Relaxed structures from a DFT study of the etch step *AlCl2 + *Cl → AlCl3(g) (the Al is an adatom, and takes Cl from the terrace) on RuAl(110) with 4.0 Cl per nm² on its terrace

They can include metastable forms and reference structures, such as a clean host or a free molecule. Learned potentials proposed many of the starting structures, and made any amorphous part.

A slab (Al33Cl6Ru32), relaxed in r2SCAN+rVV10 with the first 32 atoms held:
71
Lattice="11.9071 0 0 -5.9535 8.4196 0 0 0 22.5" pbc="T T F"
Al 1.488 0 6
Al 4.465 0 6
Al 7.442 0 6
Al 10.419 0 6
Ru 0 2.105 6
Ru 2.977 2.105 6
Ru 5.954 2.105 6
Ru 8.93 2.105 6
Al -1.488 4.21 6
Al 1.488 4.21 6
Al 4.465 4.21 6
Al 7.442 4.21 6
Ru -2.977 6.315 6
Ru 0 6.315 6
Ru 2.977 6.315 6
Ru 5.954 6.315 6
Ru 0 0 8.105
Ru 2.977 0 8.105
Ru 5.954 0 8.105
Ru 8.93 0 8.105
Al -1.488 2.105 8.105
Al 1.488 2.105 8.105
Al 4.465 2.105 8.105
Al 7.442 2.105 8.105
Ru -2.977 4.21 8.105
Ru 0 4.21 8.105
Ru 2.977 4.21 8.105
Ru 5.954 4.21 8.105
Al -4.465 6.315 8.105
Al -1.488 6.315 8.105
Al 1.488 6.315 8.105
Al 4.465 6.315 8.105
Al 4.514 4.207 10.126
Al 1.487 0 10.221
Al 7.436 0.004 10.206
Al 10.444 0.028 10.214
Ru 0.017 2.114 10.2
Ru 2.972 2.095 10.19
Ru 5.939 2.086 10.193
Ru 8.925 2.106 10.185
Al -1.488 4.205 10.212
Al 1.456 4.229 10.175
Al 7.419 4.195 10.21
Ru -2.984 6.311 10.206
Ru 0.001 6.315 10.199
Ru 2.994 6.341 10.194
Ru 5.944 6.33 10.222
Al -1.509 8.415 10.22
Al 7.407 1.985 12.249
Al -1.488 2.186 12.215
Al 1.517 2.194 12.221
Ru 3.003 4.226 12.187
Al -1.53 6.198 12.241
Al -4.484 6.374 12.233
Ru 9.005 0.046 12.288
Al 4.445 2.14 12.265
Ru 8.841 4.143 12.289
Al 4.479 6.236 12.307
Al 1.531 6.362 12.254
Ru -0.079 8.408 12.309
Ru 0.005 4.233 12.382
Ru 5.946 4.154 12.357
Ru 2.968 0.006 12.457
Ru 0.008 0.056 12.462
Cl 1.501 0.916 14.238
Cl 7.42 5.007 14.16
Cl -1.454 7.532 14.184
Cl 4.419 7.604 14.208
Al 2.163 4.16 14.391
Cl -0.011 4.294 14.865
Cl 3.13 4.05 16.258

A slab (Al33Cl6Ru32), relaxed in r2SCAN+rVV10 with the first 32 atoms held:
71
Lattice="11.9071 0 0 -5.9535 8.4196 0 0 0 22.5" pbc="T T F"
Al 1.488 0 6
Al 4.465 0 6
Al 7.442 0 6
Al 10.419 0 6
Ru 0 2.105 6
Ru 2.977 2.105 6
Ru 5.954 2.105 6
Ru 8.93 2.105 6
Al -1.488 4.21 6
Al 1.488 4.21 6
Al 4.465 4.21 6
Al 7.442 4.21 6
Ru -2.977 6.315 6
Ru 0 6.315 6
Ru 2.977 6.315 6
Ru 5.954 6.315 6
Ru 0 0 8.105
Ru 2.977 0 8.105
Ru 5.954 0 8.105
Ru 8.93 0 8.105
Al -1.488 2.105 8.105
Al 1.488 2.105 8.105
Al 4.465 2.105 8.105
Al 7.442 2.105 8.105
Ru -2.977 4.21 8.105
Ru 0 4.21 8.105
Ru 2.977 4.21 8.105
Ru 5.954 4.21 8.105
Al -4.465 6.315 8.105
Al -1.488 6.315 8.105
Al 1.488 6.315 8.105
Al 4.465 6.315 8.105
Al 1.489 0.023 10.203
Al 4.492 0.006 10.214
Al 10.393 0.016 10.207
Ru -0.006 2.112 10.181
Ru 2.981 2.108 10.189
Ru 5.966 2.106 10.198
Ru 8.919 2.101 10.188
Al -1.506 4.205 10.19
Al 1.505 4.201 10.178
Al 4.47 4.199 10.24
Al 7.443 4.219 10.186
Ru -2.978 6.329 10.192
Ru -0.008 6.307 10.193
Ru 2.996 6.307 10.207
Ru 5.953 6.328 10.2
Al 1.491 8.403 10.228
Al 1.481 2 12.249
Al 7.435 2.097 12.217
Al -1.538 2.191 12.232
Al 4.508 2.153 12.197
Ru 0.032 4.164 12.237
Al 4.458 6.189 12.246
Al 1.49 6.304 12.208
Ru 3.065 0.04 12.291
Ru 11.806 0.054 12.284
Ru 8.852 4.209 12.297
Al -1.475 6.191 12.256
Al -4.475 6.498 12.252
Ru 2.881 4.14 12.402
Ru 6.029 4.206 12.422
Ru -0.006 8.369 12.475
Ru 2.987 8.408 12.462
Cl 7.45 0.864 14.219
Cl 7.548 5.135 14.181
Cl 4.577 7.538 14.194
Cl -1.621 7.552 14.196
Al 4.519 3.893 14.343
Cl 2.493 4.7 14.848
Cl 5.217 3.052 16.141

A slab (Al33Cl6Ru32), relaxed in r2SCAN+rVV10 with the first 32 atoms held:
71
Lattice="11.9071 0 0 -5.9535 8.4196 0 0 0 22.5" pbc="T T F"
Al 1.488 0 6
Al 4.465 0 6
Al 7.442 0 6
Al 10.419 0 6
Ru 0 2.105 6
Ru 2.977 2.105 6
Ru 5.954 2.105 6
Ru 8.93 2.105 6
Al -1.488 4.21 6
Al 1.488 4.21 6
Al 4.465 4.21 6
Al 7.442 4.21 6
Ru -2.977 6.315 6
Ru 0 6.315 6
Ru 2.977 6.315 6
Ru 5.954 6.315 6
Ru 0 0 8.105
Ru 2.977 0 8.105
Ru 5.954 0 8.105
Ru 8.93 0 8.105
Al -1.488 2.105 8.105
Al 1.488 2.105 8.105
Al 4.465 2.105 8.105
Al 7.442 2.105 8.105
Ru -2.977 4.21 8.105
Ru 0 4.21 8.105
Ru 2.977 4.21 8.105
Ru 5.954 4.21 8.105
Al -4.465 6.315 8.105
Al -1.488 6.315 8.105
Al 1.488 6.315 8.105
Al 4.465 6.315 8.105
Al 1.488 0.006 10.232
Al 4.447 0.01 10.21
Al 7.44 0.002 10.211
Al 10.443 0.016 10.206
Ru 0.005 2.112 10.184
Ru 2.967 2.111 10.189
Ru 5.954 2.104 10.194
Ru 8.932 2.095 10.185
Al -1.507 4.203 10.195
Al 1.505 4.223 10.169
Al 4.47 4.201 10.242
Al 7.444 4.197 10.188
Ru -2.977 6.322 10.207
Ru -0.008 6.316 10.183
Ru 2.994 6.317 10.189
Ru 5.951 6.317 10.218
Al 1.484 2.132 12.201
Al -1.484 2.201 12.231
Al 4.452 2.155 12.184
Ru 0.053 4.24 12.226
Al -4.47 6.387 12.233
Al 1.498 6.43 12.223
Ru 9.044 0.012 12.289
Al 7.439 1.946 12.256
Ru 8.843 4.136 12.3
Al -1.531 6.178 12.26
Al 4.496 6.183 12.255
Ru -0.101 8.408 12.304
Ru 6.028 4.136 12.437
Ru 2.863 4.222 12.394
Ru 2.998 0.02 12.452
Ru 11.883 0.032 12.46
Cl 1.496 0.911 14.211
Cl 7.546 5.074 14.199
Cl -1.455 7.486 14.207
Cl 4.42 7.524 14.212
Al 4.482 3.87 14.341
Cl 2.442 4.63 14.847
Cl 5.169 2.982 16.118

A slab (Al33Cl6Ru32, net moment 1.8 μB), relaxed in r2SCAN+rVV10 with the first 32 atoms held:
71
Lattice="11.9071 0 0 -5.9535 8.4196 0 0 0 22.5" pbc="T T F"
Al 1.488 0 6
Al 4.465 0 6
Al 7.442 0 6
Al 10.419 0 6
Ru 0 2.105 6
Ru 2.977 2.105 6
Ru 5.954 2.105 6
Ru 8.93 2.105 6
Al -1.488 4.21 6
Al 1.488 4.21 6
Al 4.465 4.21 6
Al 7.442 4.21 6
Ru -2.977 6.315 6
Ru 0 6.315 6
Ru 2.977 6.315 6
Ru 5.954 6.315 6
Ru 0 0 8.105
Ru 2.977 0 8.105
Ru 5.954 0 8.105
Ru 8.93 0 8.105
Al -1.488 2.105 8.105
Al 1.488 2.105 8.105
Al 4.465 2.105 8.105
Al 7.442 2.105 8.105
Ru -2.977 4.21 8.105
Ru 0 4.21 8.105
Ru 2.977 4.21 8.105
Ru 5.954 4.21 8.105
Al -4.465 6.315 8.105
Al -1.488 6.315 8.105
Al 1.488 6.315 8.105
Al 4.465 6.315 8.105
Al 1.489 0.023 10.205
Al 4.493 0.007 10.213
Al 10.393 0.017 10.206
Ru -0.006 2.113 10.184
Ru 2.981 2.108 10.19
Ru 5.966 2.106 10.2
Ru 8.92 2.102 10.19
Al -1.506 4.206 10.186
Al 1.505 4.202 10.175
Al 4.47 4.2 10.24
Al 7.442 4.22 10.184
Ru -2.977 6.329 10.195
Ru -0.008 6.307 10.194
Ru 2.995 6.307 10.208
Ru 5.953 6.329 10.201
Al 1.491 8.405 10.23
Al 7.435 2.095 12.216
Al -1.537 2.186 12.233
Al 4.506 2.153 12.196
Ru 0.033 4.159 12.24
Al 4.457 6.186 12.247
Al 1.49 6.308 12.207
Ru 3.07 0.037 12.29
Ru 11.802 0.05 12.285
Al 1.483 1.991 12.251
Ru 8.856 4.207 12.299
Al -1.473 6.189 12.258
Al -4.474 6.497 12.252
Ru 2.875 4.14 12.403
Ru 6.031 4.205 12.421
Ru -0.01 8.37 12.475
Ru 2.992 8.408 12.463
Cl 7.45 0.863 14.217
Cl 7.548 5.137 14.181
Cl -1.62 7.542 14.2
Cl 4.577 7.529 14.199
Al 4.52 3.895 14.343
Cl 2.49 4.691 14.849
Cl 5.22 3.06 16.142

A slab (Al32Cl3Ru32, net moment 1.3 μB), relaxed in r2SCAN+rVV10 with the first 32 atoms held:
67
Lattice="11.9071 0 0 -5.9535 8.4196 0 0 0 22.5" pbc="T T F"
Al 1.488 0 6
Al 4.465 0 6
Al 7.442 0 6
Al 10.419 0 6
Ru 0 2.105 6
Ru 2.977 2.105 6
Ru 5.954 2.105 6
Ru 8.93 2.105 6
Al -1.488 4.21 6
Al 1.488 4.21 6
Al 4.465 4.21 6
Al 7.442 4.21 6
Ru -2.977 6.315 6
Ru 0 6.315 6
Ru 2.977 6.315 6
Ru 5.954 6.315 6
Ru 0 0 8.105
Ru 2.977 0 8.105
Ru 5.954 0 8.105
Ru 8.93 0 8.105
Al -1.488 2.105 8.105
Al 1.488 2.105 8.105
Al 4.465 2.105 8.105
Al 7.442 2.105 8.105
Ru -2.977 4.21 8.105
Ru 0 4.21 8.105
Ru 2.977 4.21 8.105
Ru 5.954 4.21 8.105
Al -4.465 6.315 8.105
Al -1.488 6.315 8.105
Al 1.488 6.315 8.105
Al 4.465 6.315 8.105
Al 1.488 0.009 10.176
Al 4.479 0.006 10.233
Al 10.405 0.006 10.233
Ru -0.001 2.099 10.19
Ru 2.978 2.099 10.19
Ru 5.96 2.097 10.198
Ru 8.924 2.097 10.198
Al -1.488 4.209 10.175
Al 1.488 4.212 10.178
Al 4.465 4.209 10.175
Al 7.442 4.221 10.169
Ru -2.976 6.33 10.192
Ru -0.007 6.323 10.205
Ru 2.984 6.323 10.204
Ru 5.953 6.33 10.192
Al 1.488 8.408 10.22
Al -1.501 2.142 12.235
Al 4.478 2.142 12.235
Al 7.442 2.174 12.238
Al -4.465 6.342 12.25
Al 1.489 6.264 12.248
Ru 0.016 0.051 12.338
Ru 2.961 0.051 12.338
Al 1.488 2.102 12.288
Ru 0.005 4.182 12.273
Ru 2.972 4.182 12.273
Ru 5.971 4.232 12.265
Ru 8.913 4.232 12.265
Al -1.479 6.251 12.255
Al 4.456 6.251 12.255
Ru 0.025 8.401 12.47
Ru 2.952 8.4 12.469
Cl 7.442 0.967 14.248
Cl -1.596 7.648 14.2
Cl 4.572 7.647 14.2

A slab (Al33Cl6Ru32, net moment 1.2 μB), relaxed in r2SCAN+rVV10 with the first 32 atoms held:
71
Lattice="11.9071 0 0 -5.9535 8.4196 0 0 0 22.5" pbc="T T F"
Al 1.488 0 6
Al 4.465 0 6
Al 7.442 0 6
Al 10.419 0 6
Ru 0 2.105 6
Ru 2.977 2.105 6
Ru 5.954 2.105 6
Ru 8.93 2.105 6
Al -1.488 4.21 6
Al 1.488 4.21 6
Al 4.465 4.21 6
Al 7.442 4.21 6
Ru -2.977 6.315 6
Ru 0 6.315 6
Ru 2.977 6.315 6
Ru 5.954 6.315 6
Ru 0 0 8.105
Ru 2.977 0 8.105
Ru 5.954 0 8.105
Ru 8.93 0 8.105
Al -1.488 2.105 8.105
Al 1.488 2.105 8.105
Al 4.465 2.105 8.105
Al 7.442 2.105 8.105
Ru -2.977 4.21 8.105
Ru 0 4.21 8.105
Ru 2.977 4.21 8.105
Ru 5.954 4.21 8.105
Al -4.465 6.315 8.105
Al -1.488 6.315 8.105
Al 1.488 6.315 8.105
Al 4.465 6.315 8.105
Al 4.452 0.009 10.212
Ru 0.009 2.104 10.19
Ru 2.96 2.113 10.198
Ru 5.953 2.104 10.175
Ru 8.928 2.1 10.181
Al -1.481 4.196 10.205
Al 4.475 4.219 10.199
Al 7.435 4.197 10.226
Ru -2.968 6.308 10.205
Ru -0.012 6.304 10.191
Ru 2.983 6.308 10.193
Ru 5.957 6.319 10.189
Al -4.447 8.416 10.213
Al 1.477 8.413 10.187
Al 4.461 8.418 10.183
Al 1.49 4.226 10.251
Al 7.408 2.03 12.245
Al 4.48 2.138 12.197
Al 10.401 2.076 12.236
Al 1.515 2.219 12.239
Al -1.507 6.234 12.248
Al 1.474 6.344 12.201
Al -4.459 6.361 12.208
Ru 0.029 0.018 12.31
Ru 5.898 0.029 12.308
Ru 8.931 0.007 12.278
Ru 8.911 4.13 12.309
Al 4.505 6.374 12.264
Ru 2.97 0.038 12.449
Ru -0.046 4.207 12.422
Ru 5.977 4.194 12.359
Ru 3.066 4.27 12.401
Cl 1.387 0.799 14.194
Cl 7.514 5.011 14.153
Cl -1.466 7.541 14.187
Al 1.565 4.785 14.438
Cl 3.395 3.638 14.871
Cl -0.341 3.811 14.91
Cl 1.705 6.595 15.551

A slab (Al33Cl6Ru32, net moment 1.3 μB), relaxed in r2SCAN+rVV10 with the first 32 atoms held:
71
Lattice="11.9071 0 0 -5.9535 8.4196 0 0 0 22.5" pbc="T T F"
Al 1.488 0 6
Al 4.465 0 6
Al 7.442 0 6
Al 10.419 0 6
Ru 0 2.105 6
Ru 2.977 2.105 6
Ru 5.954 2.105 6
Ru 8.93 2.105 6
Al -1.488 4.21 6
Al 1.488 4.21 6
Al 4.465 4.21 6
Al 7.442 4.21 6
Ru -2.977 6.315 6
Ru 0 6.315 6
Ru 2.977 6.315 6
Ru 5.954 6.315 6
Ru 0 0 8.105
Ru 2.977 0 8.105
Ru 5.954 0 8.105
Ru 8.93 0 8.105
Al -1.488 2.105 8.105
Al 1.488 2.105 8.105
Al 4.465 2.105 8.105
Al 7.442 2.105 8.105
Ru -2.977 4.21 8.105
Ru 0 4.21 8.105
Ru 2.977 4.21 8.105
Ru 5.954 4.21 8.105
Al -4.465 6.315 8.105
Al -1.488 6.315 8.105
Al 1.488 6.315 8.105
Al 4.465 6.315 8.105
Al 4.448 0.016 10.21
Al 7.437 0.001 10.182
Al 10.423 0.006 10.188
Ru 0.006 2.112 10.196
Ru 2.96 2.114 10.204
Ru 5.963 2.112 10.185
Ru 8.925 2.111 10.188
Al -1.482 4.206 10.2
Al 1.487 4.229 10.249
Al 4.468 4.219 10.193
Al 7.438 4.22 10.232
Ru -2.959 6.314 10.197
Ru -0.007 6.314 10.183
Ru 2.979 6.313 10.19
Ru 5.949 6.318 10.184
Al -4.454 8.414 10.216
Al 10.413 2.047 12.237
Al 4.468 2.119 12.198
Al 1.501 2.212 12.239
Al -4.457 6.306 12.199
Al 1.47 6.325 12.194
Ru 5.905 0.015 12.296
Al 7.416 2.004 12.263
Ru 8.914 4.188 12.334
Al -1.512 6.256 12.251
Al 4.506 6.358 12.264
Ru -5.922 8.394 12.318
Ru 2.971 8.403 12.276
Ru -0.07 4.216 12.413
Ru 5.959 4.235 12.366
Ru 3.064 4.262 12.399
Ru -2.978 8.417 12.461
Cl 1.393 0.84 14.175
Cl 7.452 3.502 14.187
Cl -1.409 7.623 14.218
Al 1.551 4.79 14.436
Cl 3.377 3.634 14.868
Cl -0.364 3.829 14.907
Cl 1.718 6.593 15.555

A slab (Al33Cl6Ru32, net moment 1.5 μB), relaxed in r2SCAN+rVV10 with the first 32 atoms held:
71
Lattice="11.9071 0 0 -5.9535 8.4196 0 0 0 22.5" pbc="T T F"
Al 1.488 0 6
Al 4.465 0 6
Al 7.442 0 6
Al 10.419 0 6
Ru 0 2.105 6
Ru 2.977 2.105 6
Ru 5.954 2.105 6
Ru 8.93 2.105 6
Al -1.488 4.21 6
Al 1.488 4.21 6
Al 4.465 4.21 6
Al 7.442 4.21 6
Ru -2.977 6.315 6
Ru 0 6.315 6
Ru 2.977 6.315 6
Ru 5.954 6.315 6
Ru 0 0 8.105
Ru 2.977 0 8.105
Ru 5.954 0 8.105
Ru 8.93 0 8.105
Al -1.488 2.105 8.105
Al 1.488 2.105 8.105
Al 4.465 2.105 8.105
Al 7.442 2.105 8.105
Ru -2.977 4.21 8.105
Ru 0 4.21 8.105
Ru 2.977 4.21 8.105
Ru 5.954 4.21 8.105
Al -4.465 6.315 8.105
Al -1.488 6.315 8.105
Al 1.488 6.315 8.105
Al 4.465 6.315 8.105
Al 4.439 0.002 10.218
Al 7.435 0 10.203
Al 10.422 0 10.217
Ru 0.024 2.111 10.176
Ru 2.958 2.112 10.202
Ru 5.938 2.105 10.156
Ru 8.93 2.104 10.219
Al -1.474 4.205 10.218
Al 4.454 4.226 10.185
Al 7.438 4.209 10.194
Ru -2.966 6.3 10.201
Ru -0.012 6.311 10.187
Ru 2.983 6.325 10.194
Ru 5.955 6.317 10.181
Al -4.442 8.401 10.214
Al 1.494 4.236 10.252
Al -1.385 2.063 12.22
Al 4.454 2.115 12.203
Al 7.302 2.082 12.24
Al -1.52 6.231 12.245
Al 7.46 6.234 12.225
Al 1.484 6.365 12.18
Al 4.482 6.417 12.246
Ru 5.883 0.024 12.296
Ru 8.905 0.043 12.313
Al 1.518 2.221 12.252
Ru 8.916 4.139 12.289
Ru 5.921 4.224 12.257
Ru -5.864 8.394 12.299
Ru -0.021 4.232 12.431
Ru 3.067 4.282 12.411
Ru -2.997 8.4 12.474
Cl 8.912 2.056 14.066
Cl 1.403 0.859 14.201
Cl -1.412 7.583 14.206
Al 1.639 4.867 14.449
Cl 3.444 3.661 14.868
Cl -0.262 3.895 14.927
Cl 1.81 6.665 15.574
